Relaxed structures from a DFT study of N,N'-diisopropyl-N'',N''-dimethylguanidine adsorbed on bare Cu(111)

They can include metastable forms and reference structures, such as a clean host or a free molecule. Learned potentials proposed many of the starting structures, and made any amorphous part.

A slab (C9Cu108H21N3), relaxed in vdW-DF2 with the first 54 atoms held:
141
Lattice="13.7917 0 0 -6.8958 11.9439 0 0 0 31.629" pbc="T T F"
Cu 3.065 0 5.271
Cu 7.662 0 5.271
Cu 12.259 0 5.271
Cu 0.766 1.327 5.271
Cu 5.363 1.327 5.271
Cu 9.961 1.327 5.271
Cu -1.533 2.655 5.271
Cu 3.065 2.655 5.271
Cu 7.662 2.655 5.271
Cu 0.767 3.981 5.271
Cu 5.363 3.981 5.271
Cu 9.961 3.981 5.271
Cu -1.533 5.308 5.271
Cu 3.065 5.308 5.271
Cu 7.662 5.308 5.271
Cu -3.831 6.636 5.271
Cu 0.766 6.636 5.271
Cu 5.363 6.636 5.271
Cu -1.533 7.963 5.271
Cu 3.065 7.963 5.271
Cu 7.662 7.963 5.271
Cu -3.831 9.289 5.271
Cu 0.767 9.289 5.271
Cu 5.363 9.289 5.271
Cu -6.13 10.617 5.271
Cu -1.533 10.617 5.271
Cu 3.065 10.617 5.271
Cu 1.533 0 7.439
Cu 6.13 0 7.439
Cu 10.726 0 7.439
Cu -0.766 1.327 7.439
Cu 3.831 1.327 7.439
Cu 8.428 1.327 7.439
Cu 1.533 2.655 7.439
Cu 6.13 2.655 7.439
Cu 10.726 2.655 7.439
Cu -0.766 3.981 7.439
Cu 3.831 3.981 7.439
Cu 8.428 3.981 7.439
Cu -3.065 5.308 7.439
Cu 1.533 5.308 7.439
Cu 6.13 5.308 7.439
Cu -0.767 6.636 7.439
Cu 3.831 6.636 7.439
Cu 8.428 6.636 7.439
Cu -3.065 7.963 7.439
Cu 1.533 7.963 7.439
Cu 6.13 7.963 7.439
Cu -5.363 9.289 7.439
Cu -0.767 9.289 7.439
Cu 3.831 9.289 7.439
Cu -3.065 10.617 7.439
Cu 1.533 10.617 7.439
Cu 6.13 10.617 7.439
Cu 2.28 1.3 9.575
Cu 6.882 1.3 9.586
Cu 11.478 1.308 9.574
Cu -0.022 2.628 9.581
Cu 4.581 2.626 9.585
Cu 9.176 2.63 9.588
Cu 2.277 3.955 9.587
Cu 6.878 3.955 9.59
Cu 11.473 3.959 9.589
Cu -0.02 5.28 9.591
Cu 4.578 5.277 9.59
Cu 9.175 5.281 9.59
Cu -2.317 6.608 9.589
Cu 2.279 6.604 9.589
Cu 6.875 6.612 9.585
Cu -0.019 7.934 9.589
Cu 4.581 7.925 9.574
Cu 9.174 7.933 9.584
Cu -2.318 9.263 9.579
Cu 2.281 9.257 9.584
Cu -4.65 10.584 9.638
Cu -0.012 10.588 9.585
Cu 4.583 10.587 9.575
Cu -2.313 11.912 9.572
Cu 2.281 11.919 9.583
Cu 6.898 11.89 9.629
Cu 6.898 9.29 9.652
Cu 0.745 1.315 11.716
Cu 5.346 1.286 11.738
Cu 9.93 1.291 11.744
Cu 3.041 2.62 11.739
Cu 5.336 6.586 11.749
Cu -1.555 7.919 11.748
Cu 3.027 7.913 11.749
Cu 7.643 7.898 11.741
Cu -3.847 9.234 11.723
Cu 5.303 9.225 11.693
Cu -1.554 10.575 11.733
Cu 3.026 10.574 11.729
Cu -3.842 11.916 11.696
Cu 5.32 11.92 11.686
Cu 7.636 2.612 11.752
Cu 12.233 2.618 11.75
Cu 0.737 3.947 11.761
Cu 5.336 3.936 11.755
Cu 9.935 3.94 11.755
Cu -1.56 5.265 11.757
Cu 3.037 5.264 11.757
Cu 7.635 5.261 11.754
Cu 0.737 6.592 11.754
Cu 9.938 6.588 11.753
Cu 0.739 9.248 11.752
Cu 0.739 11.901 11.752
Cu 7.658 10.563 12.183
H 5.675 9.564 14.021
N 7.355 10.734 14.283
H -3.04 10.102 14.444
H 4.74 11.897 14.424
H 4.326 0.56 14.691
H 2.959 1.674 14.764
C 6.066 10.186 14.835
H -0.362 1.094 14.88
C -5.765 11.7 14.922
N -4.407 11.587 15.103
C 3.402 0.793 15.224
H -4.512 9.487 15.217
C -3.761 10.269 15.249
C 4.924 11.161 15.212
N 0.53 0.933 15.326
H 4 10.588 15.334
H -0.285 3.447 15.705
H 7.082 8.457 15.699
C 6.378 9.232 16.01
H -3.226 10.236 16.206
H 5.115 11.685 16.151
H 3.653 1.004 16.271
H 5.463 8.744 16.357
H 1.73 2.225 16.501
C 0.756 1.735 16.567
C -0.319 2.835 16.61
H -1.32 2.401 16.698
H 6.814 9.779 16.852
H -0.154 3.485 17.47
H 1.49 0.057 17.767
C 0.744 0.853 17.832
H 13.556 0.393 17.978
H 0.975 1.46 18.711

The free adsorbate (C9H21N3), relaxed in rev-vdW-DF2:
33
C9H21N3
C 2.881 -1.043 -0.548
C 1.993 -0.631 0.633
C 2.83 -0.425 1.896
N 1.295 0.606 0.328
C 0.124 0.584 -0.21
N -0.543 -0.538 -0.719
C -1.926 -0.832 -0.295
C -2.03 -1.042 1.218
C -2.418 -2.045 -1.075
N -0.607 1.771 -0.325
C -1.195 2.089 -1.622
C -0.056 2.934 0.349
H 3.598 -0.238 -0.768
H 3.442 -1.962 -0.321
H 2.287 -1.215 -1.459
H 1.282 -1.464 0.841
H 3.377 -1.341 2.163
H 2.189 -0.14 2.742
H 3.556 0.386 1.733
H 0.041 -1.372 -0.674
H -2.543 0.039 -0.565
H -3.076 -1.196 1.523
H -1.45 -1.927 1.526
H -1.639 -0.168 1.759
H -2.369 -1.864 -2.158
H -1.801 -2.93 -0.847
H -3.456 -2.286 -0.806
H -2.082 2.726 -1.487
H -0.473 2.636 -2.262
H -1.485 1.173 -2.145
H 0.262 2.66 1.36
H -0.835 3.708 0.398
H 0.825 3.346 -0.18

The free adsorbate (C9H21N3), relaxed in vdW-DF2:
33
C9H21N3
C 2.92 -1.046 -0.557
C 2.017 -0.635 0.63
C 2.852 -0.407 1.906
N 1.298 0.607 0.313
C 0.119 0.587 -0.21
N -0.562 -0.545 -0.717
C -1.96 -0.851 -0.279
C -2.054 -1.087 1.243
C -2.46 -2.062 -1.083
N -0.623 1.785 -0.323
C -1.174 2.119 -1.655
C -0.057 2.962 0.358
H 3.624 -0.241 -0.781
H 3.487 -1.95 -0.321
H 2.331 -1.234 -1.458
H 1.321 -1.466 0.837
H 3.404 -1.311 2.177
H 2.205 -0.131 2.741
H 3.564 0.406 1.746
H 0.016 -1.377 -0.682
H -2.573 0.016 -0.53
H -3.091 -1.254 1.544
H -1.469 -1.965 1.534
H -1.674 -0.224 1.792
H -2.424 -1.861 -2.155
H -1.843 -2.944 -0.879
H -3.488 -2.306 -0.808
H -2 2.822 -1.538
H -0.409 2.585 -2.294
H -1.535 1.224 -2.153
H 0.226 2.697 1.374
H -0.822 3.74 0.381
H 0.834 3.35 -0.153
